Relaxed surfaces of InVO4 (P2/c)

Miller indices refer to the conventional cell with roughly a = 4.8 Å, b = 5.7 Å, c = 5.0 Å, beta = 92.6°. A slab's termination, or an adsorbate's site, needn't be the most stable one. Unless it was free, the lattice is the bulk crystal's, which may come from another functional.

A (010) slab with OH added as an adsorbate (1 H, 8 In, 33 O and 8 V atoms, net moment 1 μB), relaxed in r2SCAN with the first 24 atoms held:
50
Lattice="4.5531 4.9383 0 -4.9219 4.9383 0 0 0 24.7339" pbc="T T F"
O 1.4 2.442 5.965
O -1.676 4.966 5.965
O 3.061 4.966 5.965
O 1.215 7.38 5.965
V -2.599 6.173 6.746
V 2.138 6.173 6.746
In -0.138 3.704 7.047
In -0.323 8.642 7.047
O -1.198 2.049 7.684
O -3.816 5.358 7.684
O 0.921 5.358 7.684
O -1.383 6.988 7.684
O 1.121 2.964 8.957
O -1.398 4.443 8.957
O 3.339 4.443 8.957
O 0.937 7.903 8.957
In -0.046 1.235 9.491
In -0.231 6.173 9.491
V -2.507 3.704 10.059
V 2.23 3.704 10.059
O -1.435 2.303 10.595
O -3.579 5.105 10.595
O 1.159 5.105 10.595
O -1.62 7.241 10.595
O 1.25 2.624 11.616
O -1.532 4.781 11.643
O 1.077 7.61 11.646
O 3.218 4.767 11.657
V -2.58 6.191 12.174
V 2.167 6.204 12.167
In -0.122 3.699 12.71
In -0.291 8.719 12.791
O 1.036 5.446 13.245
O -1.454 6.95 13.245
O -1.282 1.955 13.261
O -3.688 5.505 13.34
O 1.115 2.992 14.476
O -1.222 4.488 14.505
O 0.905 7.884 14.481
O 3.497 4.497 14.858
In -0.153 6.187 14.994
In 0.165 1.203 15.431
V -2.383 3.621 15.463
V 2.073 3.705 15.668
O -1.519 2.383 16.221
O 1.231 5.049 16.217
O -1.344 7.565 16.218
O -3.209 4.767 16.388
O 1.245 2.421 16.925
H -3.068 6.807 17.43

A (010) slab with OH added as an adsorbate (1 H, 8 In, 33 O and 8 V atoms, net moment 1 μB), relaxed in r2SCAN with the first 24 atoms held:
50
Lattice="4.5531 4.9383 0 -4.9219 4.9383 0 0 0 24.7339" pbc="T T F"
O 1.4 2.442 5.965
O -1.676 4.966 5.965
O 3.061 4.966 5.965
O 1.215 7.38 5.965
V -2.599 6.173 6.746
V 2.138 6.173 6.746
In -0.138 3.704 7.047
In -0.323 8.642 7.047
O -1.198 2.049 7.684
O -3.816 5.358 7.684
O 0.921 5.358 7.684
O -1.383 6.988 7.684
O 1.121 2.964 8.957
O -1.398 4.443 8.957
O 3.339 4.443 8.957
O 0.937 7.903 8.957
In -0.046 1.235 9.491
In -0.231 6.173 9.491
V -2.507 3.704 10.059
V 2.23 3.704 10.059
O -1.435 2.303 10.595
O -3.579 5.105 10.595
O 1.159 5.105 10.595
O -1.62 7.241 10.595
O 3.222 4.722 11.641
O -1.519 4.77 11.629
O 1.216 2.642 11.658
O 1.074 7.593 11.665
V -2.706 6.145 12.102
V 2.192 6.174 12.152
In -0.139 3.828 12.843
In -0.379 8.511 12.814
O -1.203 1.968 13.187
O -3.756 5.393 13.234
O 1.126 5.518 13.32
O -1.606 6.809 13.308
O 3.479 4.513 14.518
O 0.958 3.268 14.624
O -1.675 4.176 14.725
O 0.283 7.826 14.879
In 0.127 1.36 14.975
In -1.197 6.244 15.334
V -2.656 3.07 15.642
V 1.767 4.594 15.624
O 2.744 6.455 15.832
O -3.11 6.14 16.222
O 0.389 5.363 16.302
O 2.48 3.793 16.795
H -3.099 5.343 16.798
O -2.875 3.688 17.106

A (010) slab with OH added as an adsorbate (1 H, 8 In, 33 O and 8 V atoms, net moment 1 μB), relaxed in r2SCAN with the first 24 atoms held:
50
Lattice="4.5531 4.9383 0 -4.9219 4.9383 0 0 0 24.7339" pbc="T T F"
O 1.4 2.442 5.965
O -1.676 4.966 5.965
O 3.061 4.966 5.965
O 1.215 7.38 5.965
V -2.599 6.173 6.746
V 2.138 6.173 6.746
In -0.138 3.704 7.047
In -0.323 8.642 7.047
O -1.198 2.049 7.684
O -3.816 5.358 7.684
O 0.921 5.358 7.684
O -1.383 6.988 7.684
O 1.121 2.964 8.957
O -1.398 4.443 8.957
O 3.339 4.443 8.957
O 0.937 7.903 8.957
In -0.046 1.235 9.491
In -0.231 6.173 9.491
V -2.507 3.704 10.059
V 2.23 3.704 10.059
O -1.435 2.303 10.595
O -3.579 5.105 10.595
O 1.159 5.105 10.595
O -1.62 7.241 10.595
O -1.524 4.765 11.641
O 1.061 7.58 11.631
O 1.258 2.653 11.657
O 3.212 4.766 11.653
V -2.602 6.177 12.165
V 2.149 6.175 12.156
In -0.124 3.773 12.778
In -0.322 8.585 12.779
O -1.295 2.029 13.228
O -3.717 5.404 13.238
O 1.022 5.507 13.285
O -1.472 6.841 13.287
O 1.048 2.965 14.495
O 3.434 4.459 14.469
O 0.844 7.851 14.791
In -0.084 1.281 14.94
O -1.255 4.455 14.875
In -0.207 6.16 15.286
V 2.263 3.696 15.489
V -2.643 3.869 15.809
O -3.576 5.232 16.109
O -1.435 2.148 16.253
O 1.414 4.946 16.31
O -1.75 7.447 16.283
H 2.582 6.396 16.681
O -2.556 3.577 17.526

A (010) slab with OH added as an adsorbate (1 H, 8 In, 33 O and 8 V atoms, net moment 1 μB), relaxed in r2SCAN with the first 24 atoms held:
50
Lattice="4.5531 4.9383 0 -4.9219 4.9383 0 0 0 24.7339" pbc="T T F"
O 1.4 2.442 5.965
O -1.676 4.966 5.965
O 3.061 4.966 5.965
O 1.215 7.38 5.965
V -2.599 6.173 6.746
V 2.138 6.173 6.746
In -0.138 3.704 7.047
In -0.323 8.642 7.047
O -1.198 2.049 7.684
O -3.816 5.358 7.684
O 0.921 5.358 7.684
O -1.383 6.988 7.684
O 1.121 2.964 8.957
O -1.398 4.443 8.957
O 3.339 4.443 8.957
O 0.937 7.903 8.957
In -0.046 1.235 9.491
In -0.231 6.173 9.491
V -2.507 3.704 10.059
V 2.23 3.704 10.059
O -1.435 2.303 10.595
O -3.579 5.105 10.595
O 1.159 5.105 10.595
O -1.62 7.241 10.595
O 1.268 2.631 11.642
O -1.525 4.786 11.628
O 3.23 4.779 11.644
O 1.051 7.587 11.625
V 2.148 6.185 12.121
V -2.577 6.18 12.156
In -0.108 3.755 12.716
In -0.313 8.627 12.716
O -1.285 2.076 13.308
O -3.693 5.404 13.28
O 0.984 5.464 13.344
O -1.45 6.881 13.276
O 1.067 2.937 14.525
O 3.491 4.414 14.548
O -1.316 4.513 14.78
O 0.859 7.948 14.844
In -0.087 1.249 14.88
In -0.114 6.153 15.107
V 2.251 3.689 15.504
V -2.31 3.516 15.739
O -1.393 2.24 16.28
O 1.363 4.879 16.305
O -1.812 7.307 16.293
O -3.592 5.634 16.62
H -2.797 6.339 16.59
O -2.95 4.457 17.141

A (010) slab with OH added as an adsorbate (1 H, 8 In, 33 O and 8 V atoms, net moment 1 μB), relaxed in r2SCAN with the first 24 atoms held:
50
Lattice="4.5531 4.9383 0 -4.9219 4.9383 0 0 0 24.7339" pbc="T T F"
O 1.4 2.442 5.965
O -1.676 4.966 5.965
O 3.061 4.966 5.965
O 1.215 7.38 5.965
V -2.599 6.173 6.746
V 2.138 6.173 6.746
In -0.138 3.704 7.047
In -0.323 8.642 7.047
O -1.198 2.049 7.684
O -3.816 5.358 7.684
O 0.921 5.358 7.684
O -1.383 6.988 7.684
O 1.121 2.964 8.957
O -1.398 4.443 8.957
O 3.339 4.443 8.957
O 0.937 7.903 8.957
In -0.046 1.235 9.491
In -0.231 6.173 9.491
V -2.507 3.704 10.059
V 2.23 3.704 10.059
O -1.435 2.303 10.595
O -3.579 5.105 10.595
O 1.159 5.105 10.595
O -1.62 7.241 10.595
O 1.251 2.64 11.626
O 1.054 7.575 11.638
O -1.536 4.764 11.651
O 3.207 4.762 11.653
V 2.122 6.168 12.148
V -2.601 6.183 12.163
In -0.14 3.697 12.737
In -0.307 8.655 12.791
O -1.311 1.971 13.256
O 1.006 5.439 13.271
O -3.732 5.479 13.273
O -1.471 6.905 13.272
O 0.965 2.95 14.556
O -1.379 4.5 14.625
O 3.437 4.47 14.624
O 0.864 7.905 14.603
In -0.139 1.293 15.049
In -0.218 6.211 15.06
V 2.122 3.817 15.565
V -2.459 3.704 15.674
O -1.593 2.392 16.264
O 1.126 5.011 16.254
O -1.745 7.287 16.288
O -3.918 4.815 16.408
H -2.145 6.581 16.842
O -2.625 4.92 17.065

A (010) slab (8 In, 32 O and 8 V atoms), relaxed in r2SCAN with the first 24 atoms held:
48
Lattice="4.5531 4.9383 0 -4.9219 4.9383 0 0 0 24.7339" pbc="T T F"
O 1.4 2.442 5.965
O -1.676 4.966 5.965
O 3.061 4.966 5.965
O 1.215 7.38 5.965
V -2.599 6.173 6.746
V 2.138 6.173 6.746
In -0.138 3.704 7.047
In -0.323 8.642 7.047
O -1.198 2.049 7.684
O -3.816 5.358 7.684
O 0.921 5.358 7.684
O -1.383 6.988 7.684
O 1.121 2.964 8.957
O -1.398 4.443 8.957
O 3.339 4.443 8.957
O 0.937 7.903 8.957
In -0.046 1.235 9.491
In -0.231 6.173 9.491
V -2.507 3.704 10.059
V 2.23 3.704 10.059
O -1.435 2.303 10.595
O -3.579 5.105 10.595
O 1.159 5.105 10.595
O -1.62 7.241 10.595
O 1.252 2.638 11.639
O -1.526 4.774 11.639
O 3.212 4.774 11.64
O 1.068 7.575 11.638
V -2.596 6.175 12.175
V 2.144 6.176 12.175
In -0.133 3.711 12.744
In -0.319 8.645 12.743
O -1.3 1.979 13.276
O -3.706 5.437 13.278
O 1.034 5.438 13.277
O -1.489 6.915 13.275
O -1.286 4.524 14.549
O 3.45 4.519 14.549
O 0.832 7.83 14.548
O 1.018 2.894 14.552
In -0.043 1.238 15.181
In -0.224 6.175 15.191
V -2.504 3.706 15.487
V 2.235 3.706 15.491
O -1.58 2.497 16.266
O -3.426 4.911 16.27
O 1.313 4.914 16.272
O -1.762 7.436 16.27

A (010) slab (8 In, 32 O and 8 V atoms), relaxed in HSE06+D4 with the first 24 atoms held:
48
Lattice="4.5531 4.9383 0 -4.9219 4.9383 0 0 0 24.7339" pbc="T T F"
O 1.4 2.442 5.965
O -1.676 4.966 5.965
O 3.061 4.966 5.965
O 1.215 7.38 5.965
V -2.599 6.173 6.746
V 2.138 6.173 6.746
In -0.138 3.704 7.047
In -0.323 8.642 7.047
O -1.198 2.049 7.684
O -3.816 5.358 7.684
O 0.921 5.358 7.684
O -1.383 6.988 7.684
O 1.121 2.964 8.957
O -1.398 4.443 8.957
O 3.339 4.443 8.957
O 0.937 7.903 8.957
In -0.046 1.235 9.491
In -0.231 6.173 9.491
V -2.507 3.704 10.059
V 2.23 3.704 10.059
O -1.435 2.303 10.595
O -3.579 5.105 10.595
O 1.159 5.105 10.595
O -1.62 7.241 10.595
O 1.26 2.636 11.619
O -1.537 4.772 11.619
O 3.201 4.772 11.619
O 1.076 7.574 11.619
V -2.599 6.173 12.146
V 2.138 6.173 12.146
In -0.138 3.704 12.692
In -0.323 8.642 12.692
O -1.315 1.971 13.225
O -3.7 5.436 13.225
O 1.038 5.436 13.225
O -1.499 6.91 13.225
O 1.009 2.886 14.499
O -1.285 4.521 14.499
O 3.452 4.521 14.499
O 0.824 7.825 14.499
In -0.046 1.235 15.115
In -0.231 6.173 15.115
V -2.507 3.704 15.416
V 2.23 3.704 15.416
O -1.597 2.513 16.193
O -3.417 4.894 16.193
O 1.32 4.894 16.193
O -1.781 7.451 16.193

A (010) slab with OH added as an adsorbate (1 H, 8 In, 33 O and 8 V atoms, net moment 1 μB), relaxed in HSE06+D4 with the first 24 atoms held:
50
Lattice="4.5531 4.9383 0 -4.9219 4.9383 0 0 0 24.7339" pbc="T T F"
O 1.4 2.442 5.965
O -1.676 4.966 5.965
O 3.061 4.966 5.965
O 1.215 7.38 5.965
V -2.599 6.173 6.746
V 2.138 6.173 6.746
In -0.138 3.704 7.047
In -0.323 8.642 7.047
O -1.198 2.049 7.684
O -3.816 5.358 7.684
O 0.921 5.358 7.684
O -1.383 6.988 7.684
O 1.121 2.964 8.957
O -1.398 4.443 8.957
O 3.339 4.443 8.957
O 0.937 7.903 8.957
In -0.046 1.235 9.491
In -0.231 6.173 9.491
V -2.507 3.704 10.059
V 2.23 3.704 10.059
O -1.435 2.303 10.595
O -3.579 5.105 10.595
O 1.159 5.105 10.595
O -1.62 7.241 10.595
O 1.268 2.648 11.629
O -1.536 4.761 11.625
O 3.198 4.767 11.623
O 1.07 7.581 11.616
V -2.604 6.173 12.138
V 2.142 6.173 12.13
In -0.124 3.756 12.714
In -0.333 8.592 12.713
O -1.306 2.017 13.181
O -3.712 5.408 13.187
O 1.024 5.499 13.227
O -1.48 6.84 13.234
O 1.035 2.962 14.432
O 3.437 4.454 14.409
O 0.844 7.836 14.746
O -1.268 4.458 14.83
In -0.09 1.278 14.887
In -0.231 6.163 15.211
V 2.253 3.698 15.403
V -2.648 3.857 15.736
O -3.575 5.2 16.025
O -1.444 2.143 16.18
O 1.417 4.933 16.218
O -1.781 7.457 16.195
H 2.573 6.387 16.594
O -2.577 3.577 17.454
